Relaxed surfaces of PdNi3B2 (Fmm2)

Miller indices refer to the conventional cell with roughly a = 4.3 Å, b = 7.3 Å, c = 7.2 Å. A slab's termination, or an adsorbate's site, needn't be the most stable one. Unless it was free, the lattice is the bulk crystal's, which may come from another functional.

A (131) slab (10 B, 15 Ni and 5 Pd atoms), relaxed in r2SCAN with the first 16 atoms held:
30
Lattice="4.1804 0 0 0.7219 6.663 0 0 0 23.3727" pbc="T T F"
B 0.97 4.438 6.127
Ni 2.306 1.246 6.342
Ni 3.074 4.802 6.343
Ni 4.309 2.657 6.446
B 2.106 3.139 6.469
Pd 0.947 6.512 6.525
B 3.329 1.236 8
Ni 1.051 4.576 8.135
Ni 1.107 1.568 8.436
Ni 3.066 6.119 8.389
Pd 3.168 3.372 8.732
B 0.873 6.409 8.921
B 2.025 4.838 9.931
Ni 3.362 1.302 10.062
Ni 4.163 5.167 10.389
Ni 1.135 2.986 10.452
Pd 1.32 0.235 10.756
B 3.142 3.265 10.91
B 4.344 1.661 11.99
Ni 2.168 4.814 12.022
Ni 2.279 2 12.451
Ni 4.218 6.501 12.479
Pd 4.275 3.731 12.714
B 1.328 0.114 12.984
Ni 0.288 1.619 14.075
Ni 1.162 5.36 14.455
Ni 2.338 3.21 14.576
B 3.341 4.877 14.647
Pd 2.419 0.289 14.778
B 4.464 3.515 14.82

A (131) slab (10 B, 15 Ni and 5 Pd atoms), relaxed in r2SCAN with the first 16 atoms held:
30
Lattice="4.1804 0 0 0.7219 6.663 0 0 0 23.3727" pbc="T T F"
B 4.471 3.518 6.045
Pd 2.435 0.303 6.081
B 3.35 4.887 6.233
Ni 2.348 3.217 6.299
Ni 1.173 5.371 6.399
Ni 0.303 1.619 6.813
B 1.352 0.108 7.877
Pd 4.312 3.741 8.145
Ni 2.287 2.003 8.426
Ni 4.231 6.513 8.385
Ni 2.209 4.822 8.79
B 4.331 1.695 8.921
B 3.178 3.266 9.931
Pd 1.294 0.229 10.12
Ni 1.135 2.986 10.42
Ni 4.163 5.167 10.484
Ni 3.34 1.365 10.748
B 2.131 4.76 10.831
B 0.858 6.551 12.007
Pd 3.15 3.353 12.246
Ni 1.098 1.615 12.443
Ni 3.071 6.161 12.46
Ni 1.064 4.669 12.652
B 3.31 1.259 12.864
Pd 0.963 6.54 14.346
Ni 2.319 1.274 14.538
Ni 4.341 2.681 14.474
B 2.14 3.166 14.457
Ni 3.095 4.842 14.51
B 0.99 4.466 14.689

A (131) slab with H2O added as an adsorbate (20 B, 2 H, 30 Ni, 1 O and 10 Pd atoms), relaxed in r2SCAN with the first 32 atoms held:
63
Lattice="-3.4585 6.663 0 -4.9022 -6.663 0 0 0 23.3727" pbc="T T F"
B -4.612 -3.145 6.045
B -3.89 3.518 6.045
Pd -5.925 0.303 6.081
Pd -1.745 0.303 6.081
B -5.732 -1.776 6.233
B -1.552 -1.776 6.233
Ni -2.555 -3.446 6.299
Ni -1.833 3.217 6.299
Ni -3.729 -1.292 6.399
Ni -3.007 5.371 6.399
Ni -4.6 -5.044 6.813
Ni -3.878 1.619 6.813
B -7.009 0.108 7.877
B -2.829 0.108 7.877
Pd -4.771 -2.922 8.145
Pd -4.049 3.741 8.145
Ni -4.852 -0.15 8.385
Ni -0.672 -0.15 8.385
Ni -6.074 2.003 8.426
Ni -1.894 2.003 8.426
Ni -6.874 -1.841 8.79
Ni -2.694 -1.841 8.79
B -4.751 -4.968 8.921
B -4.03 1.695 8.921
B -5.904 -3.397 9.931
B -5.182 3.266 9.931
Pd -7.067 0.229 10.12
Pd -2.887 0.229 10.12
Ni -3.767 -3.677 10.42
Ni -3.045 2.986 10.42
Ni -4.92 -1.496 10.484
Ni -4.198 5.167 10.484
B -6.952 -1.897 10.822
B -2.776 -1.897 10.823
Ni -5.007 1.354 10.766
Ni -0.844 1.356 10.752
B -8.243 -0.123 12.003
B -4.028 -0.079 12.031
Pd -5.899 -3.301 12.215
Pd -5.228 3.353 12.221
Ni -3.822 -5.072 12.428
Ni -6 -0.497 12.463
Ni -1.844 -0.5 12.457
Ni -3.03 1.662 12.516
Ni -3.833 -1.971 12.644
Ni -3.113 4.629 12.629
B -5.047 1.28 12.884
B -0.905 1.262 12.916
B -2.152 3.133 14.175
Pd -8.131 -0.159 14.312
Ni -4.725 -4.001 14.43
Pd -3.979 -0.138 14.356
Ni -6.035 -1.881 14.479
Ni -1.847 -1.834 14.504
Ni -6.084 1.246 14.54
Ni -4.119 2.668 14.489
B -2.773 -3.52 14.564
B -3.936 -2.215 14.69
Ni -1.875 1.27 14.661
B -3.241 4.437 14.667
O -1.782 1.013 16.74
H -1.789 0.052 16.854
H -0.883 1.289 16.964

A (131) slab with H2O added as an adsorbate (20 B, 2 H, 30 Ni, 1 O and 10 Pd atoms), relaxed in r2SCAN with the first 32 atoms held:
63
Lattice="-3.4585 6.663 0 -4.9022 -6.663 0 0 0 23.3727" pbc="T T F"
B -3.932 -2.225 6.127
B -3.21 4.438 6.127
Ni -6.009 -1.861 6.343
Ni -1.828 -1.861 6.343
Ni -6.055 1.246 6.342
Ni -1.875 1.246 6.342
Ni -4.773 -4.006 6.446
Ni -4.051 2.657 6.446
B -2.796 -3.524 6.469
Pd -8.136 -0.151 6.525
Pd -3.955 -0.151 6.525
B -2.074 3.139 6.469
B -5.032 1.236 8
B -0.852 1.236 8
Ni -3.851 -2.087 8.135
Ni -3.129 4.576 8.135
Ni -3.795 -5.095 8.436
Ni -6.016 -0.544 8.389
Ni -1.836 -0.544 8.389
Ni -3.073 1.568 8.436
Pd -5.914 -3.291 8.732
Pd -5.193 3.372 8.732
B -8.21 -0.254 8.921
B -4.03 -0.254 8.921
B -7.057 -1.825 9.931
B -2.877 -1.825 9.931
Ni -4.999 1.302 10.062
Ni -0.819 1.302 10.062
Ni -4.92 -1.496 10.389
Ni -4.198 5.167 10.389
Ni -3.767 -3.677 10.452
Ni -3.045 2.986 10.452
Pd -7.043 0.236 10.759
Pd -2.859 0.233 10.758
B -5.939 -3.401 10.909
B -5.222 3.267 10.908
B -4.741 -5.002 11.984
Ni -6.908 -1.851 12.011
Ni -2.732 -1.849 12.023
B -4.012 1.662 11.986
Ni -6.078 1.997 12.448
Ni -1.898 2.002 12.448
Ni -4.845 -0.158 12.478
Ni -0.699 -0.165 12.502
Pd -4.806 -2.928 12.715
Pd -4.081 3.735 12.706
B -7.029 0.106 12.983
B -2.818 0.112 13.016
Ni -4.607 -5.048 14.059
Ni -3.895 1.629 14.064
Ni -2.998 5.359 14.438
Ni -3.739 -1.304 14.451
Ni -2.559 -3.451 14.573
B -1.555 -1.778 14.573
Ni -1.839 3.219 14.572
B -5.735 -1.784 14.657
B -4.612 -3.15 14.822
Pd -5.931 0.293 14.775
Pd -1.767 0.304 14.83
B -3.893 3.521 14.814
H -5.519 -5.072 16.929
O -1.012 0.713 17.029
H -0.257 0.116 17.11

A (131) slab with NH3 added as an adsorbate (20 B, 3 H, 1 N, 30 Ni and 10 Pd atoms), relaxed in r2SCAN with the first 32 atoms held:
64
Lattice="-3.4585 6.663 0 -4.9022 -6.663 0 0 0 23.3727" pbc="T T F"
B -4.612 -3.145 6.045
B -3.89 3.518 6.045
Pd -5.925 0.303 6.081
Pd -1.745 0.303 6.081
B -5.732 -1.776 6.233
B -1.552 -1.776 6.233
Ni -2.555 -3.446 6.299
Ni -1.833 3.217 6.299
Ni -3.729 -1.292 6.399
Ni -3.007 5.371 6.399
Ni -4.6 -5.044 6.813
Ni -3.878 1.619 6.813
B -7.009 0.108 7.877
B -2.829 0.108 7.877
Pd -4.771 -2.922 8.145
Pd -4.049 3.741 8.145
Ni -4.852 -0.15 8.385
Ni -0.672 -0.15 8.385
Ni -6.074 2.003 8.426
Ni -1.894 2.003 8.426
Ni -6.874 -1.841 8.79
Ni -2.694 -1.841 8.79
B -4.751 -4.968 8.921
B -4.03 1.695 8.921
B -5.904 -3.397 9.931
B -5.182 3.266 9.931
Pd -7.067 0.229 10.12
Pd -2.887 0.229 10.12
Ni -3.767 -3.677 10.42
Ni -3.045 2.986 10.42
Ni -4.92 -1.496 10.484
Ni -4.198 5.167 10.484
Ni -5.025 1.355 10.749
B -6.958 -1.894 10.822
B -2.773 -1.898 10.824
Ni -0.825 1.354 10.766
B -8.205 -0.078 12.028
B -4.057 -0.127 12.003
Pd -5.954 -3.306 12.218
Pd -5.177 3.362 12.213
Ni -3.097 1.589 12.421
Ni -3.741 -5.002 12.523
Ni -6.021 -0.497 12.459
Ni -1.817 -0.497 12.463
Ni -3.836 -2.035 12.634
Ni -3.111 4.697 12.644
B -5.073 1.26 12.906
B -0.863 1.281 12.88
B -2.876 -3.525 14.165
Pd -3.945 -0.153 14.308
Pd -8.164 -0.134 14.356
Ni -3.996 2.668 14.422
Ni -4.846 -3.984 14.48
Ni -1.854 -1.882 14.48
Ni -6.029 -1.822 14.514
Ni -1.901 1.255 14.537
B -2.045 3.154 14.575
B -3.961 -2.221 14.676
Ni -6.069 1.269 14.672
B -3.214 4.455 14.693
N -5.994 1.19 16.677
H -5.605 0.307 16.991
H -5.414 1.945 17.028
H -6.925 1.292 17.066

A (131) slab with NH3 added as an adsorbate (20 B, 3 H, 1 N, 30 Ni and 10 Pd atoms), relaxed in r2SCAN with the first 32 atoms held:
64
Lattice="-3.4585 6.663 0 -4.9022 -6.663 0 0 0 23.3727" pbc="T T F"
B -3.932 -2.225 6.127
B -3.21 4.438 6.127
Ni -6.009 -1.861 6.343
Ni -1.828 -1.861 6.343
Ni -6.055 1.246 6.342
Ni -1.875 1.246 6.342
Ni -4.773 -4.006 6.446
Ni -4.051 2.657 6.446
B -2.796 -3.524 6.469
Pd -8.136 -0.151 6.525
Pd -3.955 -0.151 6.525
B -2.074 3.139 6.469
B -5.032 1.236 8
B -0.852 1.236 8
Ni -3.851 -2.087 8.135
Ni -3.129 4.576 8.135
Ni -3.795 -5.095 8.436
Ni -6.016 -0.544 8.389
Ni -1.836 -0.544 8.389
Ni -3.073 1.568 8.436
Pd -5.914 -3.291 8.732
Pd -5.193 3.372 8.732
B -8.21 -0.254 8.921
B -4.03 -0.254 8.921
B -7.057 -1.825 9.931
B -2.877 -1.825 9.931
Ni -4.999 1.302 10.062
Ni -0.819 1.302 10.062
Ni -4.92 -1.496 10.389
Ni -4.198 5.167 10.389
Ni -3.767 -3.677 10.452
Ni -3.045 2.986 10.452
Pd -7.038 0.232 10.754
Pd -2.867 0.237 10.762
B -5.942 -3.395 10.909
B -5.215 3.26 10.909
B -4.732 -5.003 11.987
Ni -2.724 -1.852 12.006
Ni -6.907 -1.85 12.023
B -4.018 1.658 11.989
Ni -6.074 2.002 12.445
Ni -1.896 1.999 12.446
Ni -4.892 -0.169 12.524
Ni -0.669 -0.158 12.473
Pd -4.796 -2.928 12.707
Pd -4.082 3.735 12.716
B -7.006 0.123 12.999
B -2.85 0.107 12.983
Ni -4.612 -5.036 14.064
Ni -3.877 1.617 14.063
Ni -3.704 -1.307 14.442
Ni -3.009 5.367 14.442
B -5.726 -1.771 14.542
Ni -2.55 -3.446 14.576
Ni -1.827 3.219 14.571
B -1.544 -1.783 14.66
B -4.607 -3.142 14.816
Pd -5.93 0.314 14.834
Pd -1.745 0.295 14.774
B -3.877 3.518 14.823
N -5.67 0.666 17.028
H -4.899 1.311 17.156
H -6.506 1.087 17.412
H -5.469 -0.19 17.529

A (131) slab (20 B, 30 Ni and 10 Pd atoms), relaxed in r2SCAN with the first 32 atoms held:
60
Lattice="-3.4585 6.663 0 -4.9022 -6.663 0 0 0 23.3727" pbc="T T F"
B -4.612 -3.145 6.045
B -3.89 3.518 6.045
Pd -5.925 0.303 6.081
Pd -1.745 0.303 6.081
B -5.732 -1.776 6.233
B -1.552 -1.776 6.233
Ni -2.555 -3.446 6.299
Ni -1.833 3.217 6.299
Ni -3.729 -1.292 6.399
Ni -3.007 5.371 6.399
Ni -4.6 -5.044 6.813
Ni -3.878 1.619 6.813
B -7.009 0.108 7.877
B -2.829 0.108 7.877
Pd -4.771 -2.922 8.145
Pd -4.049 3.741 8.145
Ni -4.852 -0.15 8.385
Ni -0.672 -0.15 8.385
Ni -6.074 2.003 8.426
Ni -1.894 2.003 8.426
Ni -6.874 -1.841 8.79
Ni -2.694 -1.841 8.79
B -4.751 -4.968 8.921
B -4.03 1.695 8.921
B -5.904 -3.397 9.931
B -5.182 3.266 9.931
Pd -7.067 0.229 10.12
Pd -2.887 0.229 10.12
Ni -3.767 -3.677 10.42
Ni -3.045 2.986 10.42
Ni -4.92 -1.496 10.484
Ni -4.198 5.167 10.484
Ni -5.02 1.364 10.747
Ni -0.839 1.365 10.75
B -6.95 -1.903 10.829
B -2.77 -1.904 10.829
B -8.224 -0.108 12.01
B -4.045 -0.115 12.004
Pd -5.933 -3.311 12.246
Pd -5.208 3.352 12.247
Ni -3.801 -5.043 12.445
Ni -3.085 1.613 12.441
Ni -6.012 -0.504 12.458
Ni -1.83 -0.501 12.46
Ni -3.837 -1.999 12.648
Ni -3.115 4.671 12.645
B -5.052 1.255 12.864
B -0.868 1.261 12.868
Pd -8.116 -0.128 14.343
Pd -3.94 -0.13 14.342
B -2.772 -3.499 14.423
Ni -4.75 -3.99 14.477
Ni -5.99 -1.827 14.51
Ni -1.81 -1.827 14.506
Ni -6.039 1.273 14.54
Ni -1.865 1.262 14.539
Ni -4.016 2.675 14.473
B -2.037 3.157 14.454
B -3.917 -2.205 14.684
B -3.192 4.461 14.683
